Relaxed surfaces of Ta5C6Hf3N3 (P-31m)

Miller indices refer to the conventional cell with roughly a = 5.5 Å, c = 15.2 Å. A slab's termination, or an adsorbate's site, needn't be the most stable one. Unless it was free, the lattice is the bulk crystal's, which may come from another functional.

A (0001) slab (12 C, 6 Hf, 6 N and 10 Ta atoms), relaxed in r2SCAN with the first 12 atoms held:
34
Lattice="5.5068 0 0 -2.7534 4.769 0 0 0 29.0352" pbc="T T F"
Hf 1.826 0 12.51
Hf -0.913 1.582 12.51
Hf 1.84 3.187 12.51
C 3.666 0 13.885
C 0.92 1.594 13.885
C -1.833 3.175 13.885
Ta 0 0 15.154
Ta 2.753 1.59 15.154
Ta 0 3.179 15.154
C 1.841 0 16.424
C -0.92 1.594 16.424
C 1.833 3.175 16.424
Ta 0 0 7.89
N 1.793 0 8.69
N -0.897 1.553 8.69
N 1.857 3.216 8.69
Ta 3.513 0 9.887
Ta 0.997 1.727 9.887
Ta -1.756 3.042 9.887
C 0 0 11.166
C 2.753 1.59 11.183
C 0 3.179 11.183
Hf 3.672 0 17.8
Hf 0.917 1.589 17.8
Hf -1.836 3.18 17.8
C 0 0 19.147
C 2.753 1.59 19.148
C 0 3.179 19.148
Ta 1.836 0 20.547
Ta -0.918 1.59 20.547
Ta 1.835 3.179 20.547
N 3.671 0 21.398
N 0.918 1.59 21.398
N -1.836 3.179 21.398

A (0001) slab (24 C, 12 Hf, 12 N and 20 Ta atoms), relaxed in r2SCAN:
68
Lattice="5.5068 0 0 0 9.538 0 0 0 30.3088" pbc="T T F"
Ta 5.501 0 7.871
N 1.801 0 8.656
N 4.604 1.542 8.673
N 4.604 7.996 8.673
N 1.845 3.163 8.892
N 4.613 4.769 8.878
N 1.845 6.375 8.892
Ta 0.954 4.769 9.72
Ta 3.708 3.168 9.752
Ta 3.708 6.37 9.752
Ta 3.476 0 9.907
Ta 0.951 1.652 9.912
Ta 0.951 7.886 9.912
C 5.491 3.186 11.136
C 2.762 4.769 11.111
C 5.491 6.352 11.136
C 5.502 0 11.182
C 2.765 1.605 11.161
C 2.765 7.933 11.161
Hf 1.822 0 12.53
Hf 4.581 1.58 12.51
Hf 1.848 3.173 12.492
Hf 4.606 4.769 12.487
Hf 1.848 6.365 12.492
Hf 4.581 7.958 12.51
C 3.662 0 13.887
C 0.912 1.599 13.89
C 3.678 3.186 13.875
C 0.92 4.769 13.873
C 3.678 6.352 13.875
C 0.912 7.939 13.89
Ta 5.493 3.175 15.142
Ta 2.723 4.769 15.146
Ta 5.493 6.363 15.142
Ta 0.031 0 15.163
Ta 2.767 1.594 15.167
Ta 2.767 7.944 15.167
C 1.833 0 16.436
C 4.582 1.583 16.434
C 1.842 3.17 16.419
C 4.599 4.769 16.422
C 1.842 6.368 16.419
C 4.582 7.955 16.434
Hf 3.654 0 17.822
Hf 0.905 1.596 17.817
Hf 3.679 3.189 17.799
Hf 0.931 4.769 17.779
Hf 3.679 6.349 17.799
Hf 0.905 7.942 17.817
C 5.495 3.164 19.148
C 2.758 4.769 19.127
C 5.495 6.374 19.148
C 5.498 0 19.197
C 2.769 1.583 19.173
C 2.769 7.955 19.173
Ta 1.802 3.117 20.397
Ta 4.784 4.769 20.402
Ta 1.802 6.421 20.397
Ta 1.799 0 20.589
Ta 4.552 1.601 20.557
Ta 4.552 7.937 20.557
N 3.647 0 21.431
N 0.908 1.606 21.417
N 0.908 7.932 21.417
N 3.656 3.227 21.636
N 3.656 6.311 21.636
N 0.952 4.769 21.653
Ta 2.759 4.769 22.438

A (2-1-14) slab (60 C, 30 Hf, 30 N and 50 Ta atoms), relaxed in r2SCAN:
170
Lattice="9.538 0 0 0 18.8589 0 0 0 24.3448" pbc="T T F"
C 1.591 7.521 7.603
C 4.769 7.528 7.597
C 7.947 7.521 7.603
C 1.59 10.865 7.633
C 4.769 10.858 7.636
C 7.948 10.865 7.633
C 1.594 13.964 7.618
C 4.769 13.952 7.618
C 7.944 13.964 7.618
C 4.769 17.307 7.636
N 1.419 1.322 7.698
N 8.119 1.322 7.698
Hf 0 9.22 7.697
Hf 3.184 9.218 7.694
Hf 6.354 9.218 7.694
Hf 0 15.592 7.738
Hf 3.193 15.658 7.723
Hf 6.345 15.658 7.723
N 1.473 4.485 7.809
N 8.065 4.485 7.809
N 4.769 4.68 7.832
Ta 3.174 5.993 7.809
Ta 6.364 5.993 7.809
Ta 0 12.415 7.807
Ta 3.18 12.425 7.8
Ta 6.358 12.425 7.8
C 1.579 17.259 7.758
C 7.959 17.259 7.758
Ta 3.154 0.033 7.94
Ta 6.384 0.033 7.94
Ta 0 5.987 7.873
N 4.769 1.226 7.976
Ta 0 2.732 7.957
Ta 0 18.694 8.068
Ta 4.769 4.373 9.82
C 3.175 5.981 9.85
C 6.363 5.981 9.85
N 3.238 18.667 9.846
N 6.3 18.667 9.846
N 0 2.96 9.899
Ta 1.777 4.282 9.915
Ta 7.761 4.282 9.915
C 0 5.974 9.867
C 0 9.252 9.883
C 3.181 9.255 9.879
C 6.357 9.255 9.879
C 0 12.381 9.858
C 3.179 12.379 9.853
C 6.359 12.379 9.853
C 0 15.653 9.939
C 3.191 15.653 9.909
C 6.347 15.653 9.909
N 3.242 2.865 10.017
N 6.296 2.865 10.017
Hf 1.592 7.645 9.973
Hf 4.769 7.621 9.964
Hf 7.946 7.645 9.973
Ta 1.584 10.791 9.977
Ta 4.769 10.8 9.98
Ta 7.954 10.791 9.977
Hf 1.594 14.048 9.99
Hf 7.944 14.048 9.99
Hf 4.769 14.057 9.968
Ta 1.656 17.172 10.038
Ta 7.882 17.172 10.038
N 0 18.58 10.04
Ta 4.769 1.489 10.079
Ta 4.769 17.137 10.125
Ta 0 2.848 12.022
N 4.769 1.338 12.143
C 1.589 4.347 12.093
C 7.949 4.347 12.093
C 4.769 4.351 12.111
Hf 0 5.994 12.142
C 1.601 10.807 12.146
C 4.769 10.781 12.138
C 7.937 10.807 12.146
Ta 3.114 15.675 12.137
Ta 6.424 15.675 12.137
N 1.474 17.105 12.12
N 8.064 17.105 12.12
N 1.474 1.317 12.225
N 8.064 1.317 12.225
Ta 3.114 2.747 12.208
Ta 6.424 2.747 12.208
Hf 3.185 5.969 12.158
Hf 6.353 5.969 12.158
C 1.601 7.616 12.199
C 4.769 7.641 12.207
C 7.937 7.616 12.199
Ta 0 9.211 12.172
Ta 3.163 9.211 12.172
Ta 6.375 9.211 12.172
Hf 0 12.428 12.203
Hf 3.185 12.453 12.187
Hf 6.353 12.453 12.187
C 4.769 14.071 12.234
N 4.769 17.084 12.202
Ta 0 18.641 12.172
C 1.589 14.075 12.251
C 7.949 14.075 12.251
Ta 0 15.574 12.323
Ta 4.769 1.285 14.22
Ta 1.656 1.25 14.307
Ta 7.882 1.25 14.307
N 3.242 15.558 14.328
N 6.296 15.558 14.328
Ta 4.769 16.933 14.265
N 0 18.701 14.305
C 0 2.769 14.406
C 3.191 2.77 14.436
C 6.347 2.77 14.436
Hf 1.594 4.375 14.355
Hf 4.769 4.365 14.377
Hf 7.944 4.375 14.355
Ta 1.584 7.632 14.367
Ta 4.769 7.622 14.365
Ta 7.954 7.632 14.367
Hf 1.592 10.778 14.372
Hf 4.769 10.802 14.381
Hf 7.946 10.778 14.372
Ta 1.777 14.14 14.43
Ta 7.761 14.14 14.43
N 0 15.462 14.446
C 0 6.041 14.487
C 3.179 6.043 14.492
C 6.359 6.043 14.492
C 0 9.17 14.462
C 3.181 9.167 14.465
C 6.357 9.167 14.465
C 0 12.449 14.477
C 3.175 12.441 14.495
C 6.363 12.441 14.495
Ta 4.769 14.049 14.525
N 3.238 18.614 14.499
N 6.3 18.614 14.499
Ta 0 18.588 16.277
Ta 0 15.69 16.387
N 4.769 17.196 16.369
Ta 3.154 18.389 16.405
Ta 6.384 18.389 16.405
Ta 0 6.007 16.538
Ta 3.18 5.998 16.544
Ta 6.358 5.998 16.544
Ta 0 12.435 16.472
Ta 3.174 12.43 16.536
Ta 6.364 12.43 16.536
N 4.769 13.742 16.512
N 1.473 13.938 16.536
N 8.065 13.938 16.536
C 1.579 1.164 16.587
C 7.959 1.164 16.587
Hf 0 2.83 16.607
Hf 3.193 2.764 16.622
Hf 6.345 2.764 16.622
Hf 0 9.202 16.648
N 1.419 17.1 16.647
N 8.119 17.1 16.647
C 4.769 1.115 16.709
C 1.594 4.458 16.727
C 4.769 4.47 16.727
C 7.944 4.458 16.727
C 1.59 7.557 16.712
C 4.769 7.564 16.708
C 7.948 7.557 16.712
Hf 3.184 9.204 16.65
Hf 6.354 9.204 16.65
C 1.591 10.901 16.742
C 4.769 10.894 16.748
C 7.947 10.901 16.742
